Relaxed structures: Pmmn CuTe(001) on Fm-3m CaO(100)

8 cells of CuTe(001) on 9 of CaO(100), with [110] along [011]; the film is strained by +3.6% and −2.1% in the plane and −0.9% along its normal. The learned potential PET-MAD placed the film on the substrate, for up to three pairs of terminations. DFT then relaxed up to 6 Å on each side of the interface, with the rest of the substrate held and the rest of the film rigid, and the same atoms of each slab alone.

The interface (72 Ca, 32 Cu, 72 O and 32 Te atoms), relaxed in r2SCAN+rVV10:
208
Lattice="-10.1675 0 0 -3.3892 -10.1675 0 0 0 44.8" pbc="T T F"
Ca -11.861 -8.476 7.03
Ca -8.472 -8.476 7.03
Ca -5.083 -8.476 7.03
Ca -11.861 -5.087 7.03
Ca -8.472 -5.087 7.03
Ca -5.083 -5.087 7.03
Ca -8.472 -1.698 7.03
Ca -5.083 -1.698 7.03
Ca -1.694 -1.698 7.03
O -10.168 -6.781 7.061
O -6.779 -6.781 7.061
O -3.39 -6.781 7.061
O -10.168 -3.392 7.061
O -6.779 -3.392 7.061
O -3.39 -3.392 7.061
O -6.779 -0.003 7.061
O -3.39 -0.003 7.061
O -0.001 -0.003 7.061
O -11.863 -8.473 9.406
O -8.474 -8.473 9.406
O -5.085 -8.473 9.406
Ca -10.167 -6.779 9.396
Ca -6.778 -6.779 9.396
Ca -3.389 -6.779 9.396
O -8.474 -5.084 9.406
O -5.085 -5.084 9.406
O -1.695 -5.084 9.406
Ca -10.167 -3.39 9.396
Ca -6.778 -3.39 9.396
Ca -3.389 -3.39 9.396
O -8.474 -1.695 9.406
O -5.085 -1.695 9.406
O -1.695 -1.695 9.406
Ca -10.167 -0.001 9.396
Ca -6.778 -0.001 9.396
Ca -3.389 -0.001 9.396
Ca -11.862 -8.473 11.788
Ca -8.473 -8.473 11.788
Ca -5.084 -8.473 11.788
O -10.168 -6.778 11.788
O -6.778 -6.778 11.788
O -3.389 -6.778 11.788
Ca -8.473 -5.084 11.788
Ca -5.084 -5.084 11.788
Ca -1.695 -5.084 11.788
O -10.168 -3.389 11.788
O -6.778 -3.389 11.788
O -3.389 -3.389 11.788
Ca -8.473 -1.695 11.788
Ca -5.084 -1.695 11.788
Ca -1.695 -1.695 11.788
O -6.778 0 11.788
O -3.389 0 11.788
O 0 0 11.788
O -11.862 -8.473 14.184
O -8.473 -8.473 14.184
O -5.084 -8.473 14.184
Ca -10.168 -6.778 14.184
Ca -6.778 -6.778 14.184
Ca -3.389 -6.778 14.184
O -8.473 -5.084 14.184
O -5.084 -5.084 14.184
O -1.695 -5.084 14.184
Ca -10.168 -3.389 14.184
Ca -6.778 -3.389 14.184
Ca -3.389 -3.389 14.184
O -8.473 -1.695 14.184
O -5.084 -1.695 14.184
O -1.695 -1.695 14.184
Ca -6.778 0 14.184
Ca -3.389 0 14.184
Ca 0 0 14.184
Ca -11.862 -8.473 16.581
Ca -8.473 -8.473 16.581
Ca -5.084 -8.473 16.581
O -10.168 -6.778 16.581
O -6.778 -6.778 16.581
O -3.389 -6.778 16.581
Ca -8.473 -5.084 16.581
Ca -5.084 -5.084 16.581
Ca -1.695 -5.084 16.581
O -10.168 -3.389 16.581
O -6.778 -3.389 16.581
O -3.389 -3.389 16.581
Ca -8.473 -1.695 16.581
Ca -5.084 -1.695 16.581
Ca -1.695 -1.695 16.581
O -6.778 0 16.581
O -3.389 0 16.581
O 0 0 16.581
O -11.862 -8.473 18.977
O -8.473 -8.473 18.977
O -5.084 -8.473 18.977
Ca -10.168 -6.778 18.977
Ca -6.778 -6.778 18.977
Ca -3.389 -6.778 18.977
O -8.473 -5.084 18.977
O -5.084 -5.084 18.977
O -1.695 -5.084 18.977
Ca -10.168 -3.389 18.977
Ca -6.778 -3.389 18.977
Ca -3.389 -3.389 18.977
O -8.473 -1.695 18.977
O -5.084 -1.695 18.977
O -1.695 -1.695 18.977
Ca -6.778 0 18.977
Ca -3.389 0 18.977
Ca 0 0 18.977
Ca -11.86 -8.472 21.366
Ca -8.474 -8.474 21.366
Ca -5.083 -8.473 21.365
O -10.168 -6.776 21.378
O -6.778 -6.779 21.37
O -3.388 -6.778 21.382
Ca -8.473 -5.083 21.363
Ca -5.082 -5.084 21.364
Ca -1.695 -5.084 21.369
O -10.168 -3.39 21.378
O -6.777 -3.388 21.378
O -3.389 -3.389 21.378
Ca -8.471 -1.695 21.365
Ca -5.083 -1.693 21.369
Ca -1.695 -1.694 21.363
O -10.166 0.001 21.37
O -6.777 -0.001 21.381
O -3.39 0.001 21.381
Ca -6.776 -10.164 23.746
O -11.858 -8.477 23.694
O -8.475 -8.466 23.694
O -5.082 -8.473 23.696
Ca -10.165 -6.778 23.739
Ca -6.779 -6.777 23.724
Ca -3.388 -6.781 23.747
O -8.466 -5.083 23.692
O -5.087 -5.086 23.691
O -1.695 -5.08 23.706
Ca -10.168 -3.387 23.737
Ca -6.775 -3.391 23.737
Ca -3.388 -3.388 23.737
O -8.477 -1.696 23.695
O -5.079 -1.696 23.705
O -1.69 -1.691 23.689
Ca -10.164 -0.001 23.727
Ca -6.779 0 23.746
Te -8.553 -9.747 27.083
Te -3.479 -9.734 27.13
Te -11.481 -7.158 27.081
Te -6.378 -7.171 27.117
Te -9.377 -4.64 27.074
Te -4.298 -4.624 27.075
Te -7.314 -2.113 27.084
Te -2.225 -2.132 27.076
Cu -4.932 -8.453 28.813
Cu -10.01 -8.444 28.775
Cu -7.881 -5.902 28.772
Cu -2.783 -5.87 28.772
Cu -10.894 -3.398 28.771
Cu -5.798 -3.362 28.768
Cu -8.787 -0.854 28.794
Cu -3.71 -0.868 28.788
Cu -7.491 -8.474 29.174
Cu -12.535 -8.423 29.177
Cu -10.426 -5.901 29.207
Cu -5.321 -5.871 29.213
Cu -8.352 -3.388 29.215
Cu -3.256 -3.373 29.228
Cu -1.183 -0.883 29.195
Cu -6.232 -0.839 29.186
Te -11.098 -9.734 30.861
Te -6.017 -9.732 30.867
Te -8.931 -7.174 30.871
Te -3.846 -7.173 30.871
Te -6.84 -4.638 30.891
Te -1.75 -4.64 30.907
Te -9.846 -2.113 30.888
Te -4.774 -2.119 30.899
Te -8.547 -9.728 34.161
Te -3.463 -9.728 34.161
Te -11.512 -7.186 34.161
Te -6.429 -7.186 34.161
Te -9.394 -4.645 34.161
Te -4.311 -4.645 34.161
Te -7.276 -2.103 34.161
Te -2.192 -2.103 34.161
Cu -10.023 -8.452 35.855
Cu -4.939 -8.452 35.855
Cu -7.904 -5.91 35.855
Cu -2.821 -5.91 35.855
Cu -10.87 -3.368 35.855
Cu -5.786 -3.368 35.855
Cu -8.752 -0.826 35.855
Cu -3.668 -0.826 35.855
Cu -12.568 -8.456 36.259
Cu -7.484 -8.456 36.259
Cu -10.449 -5.914 36.259
Cu -5.366 -5.914 36.259
Cu -8.331 -3.372 36.259
Cu -3.247 -3.372 36.259
Cu -6.213 -0.83 36.259
Cu -1.129 -0.83 36.259
Te -11.091 -9.73 37.964
Te -6.007 -9.73 37.964
Te -8.973 -7.188 37.964
Te -3.889 -7.188 37.964
Te -6.855 -4.646 37.964
Te -1.771 -4.646 37.964
Te -9.82 -2.104 37.964
Te -4.736 -2.104 37.964

The strained slab of Pmmn CuTe(001) alone (32 Cu and 32 Te atoms), relaxed in r2SCAN+rVV10:
64
Lattice="-10.1675 0 0 -3.3892 -10.1675 0 0 0 24" pbc="T T F"
Te -8.541 -9.732 6.6
Te -3.457 -9.732 6.6
Te -11.506 -7.19 6.6
Te -6.422 -7.19 6.6
Te -9.388 -4.649 6.6
Te -4.304 -4.649 6.6
Te -7.27 -2.107 6.6
Te -2.186 -2.107 6.6
Cu -10.023 -8.461 8.291
Cu -4.939 -8.461 8.291
Cu -7.904 -5.919 8.291
Cu -2.821 -5.919 8.291
Cu -10.87 -3.377 8.291
Cu -5.786 -3.377 8.291
Cu -8.752 -0.835 8.291
Cu -3.668 -0.835 8.291
Cu -12.565 -8.461 8.703
Cu -7.481 -8.461 8.703
Cu -10.447 -5.919 8.703
Cu -5.363 -5.919 8.703
Cu -8.328 -3.377 8.703
Cu -3.245 -3.377 8.703
Cu -6.21 -0.835 8.703
Cu -1.126 -0.835 8.703
Te -11.082 -9.732 10.383
Te -5.998 -9.732 10.383
Te -8.964 -7.19 10.383
Te -3.88 -7.19 10.383
Te -6.846 -4.648 10.383
Te -1.762 -4.648 10.383
Te -9.811 -2.106 10.383
Te -4.728 -2.106 10.383
Te -8.543 -9.731 13.559
Te -3.46 -9.731 13.559
Te -11.509 -7.189 13.559
Te -6.425 -7.189 13.559
Te -9.391 -4.647 13.559
Te -4.307 -4.647 13.559
Te -7.272 -2.105 13.559
Te -2.189 -2.105 13.559
Cu -10.019 -8.454 15.253
Cu -4.935 -8.454 15.253
Cu -7.901 -5.912 15.253
Cu -2.817 -5.912 15.253
Cu -10.866 -3.37 15.253
Cu -5.783 -3.37 15.253
Cu -8.748 -0.829 15.253
Cu -3.664 -0.829 15.253
Cu -12.564 -8.458 15.657
Cu -7.48 -8.458 15.657
Cu -10.446 -5.916 15.657
Cu -5.362 -5.916 15.657
Cu -8.327 -3.374 15.657
Cu -3.244 -3.374 15.657
Cu -6.209 -0.832 15.657
Cu -1.125 -0.832 15.657
Te -11.087 -9.733 17.362
Te -6.004 -9.733 17.362
Te -8.969 -7.191 17.362
Te -3.885 -7.191 17.362
Te -6.851 -4.649 17.362
Te -1.767 -4.649 17.362
Te -9.816 -2.107 17.362
Te -4.733 -2.107 17.362
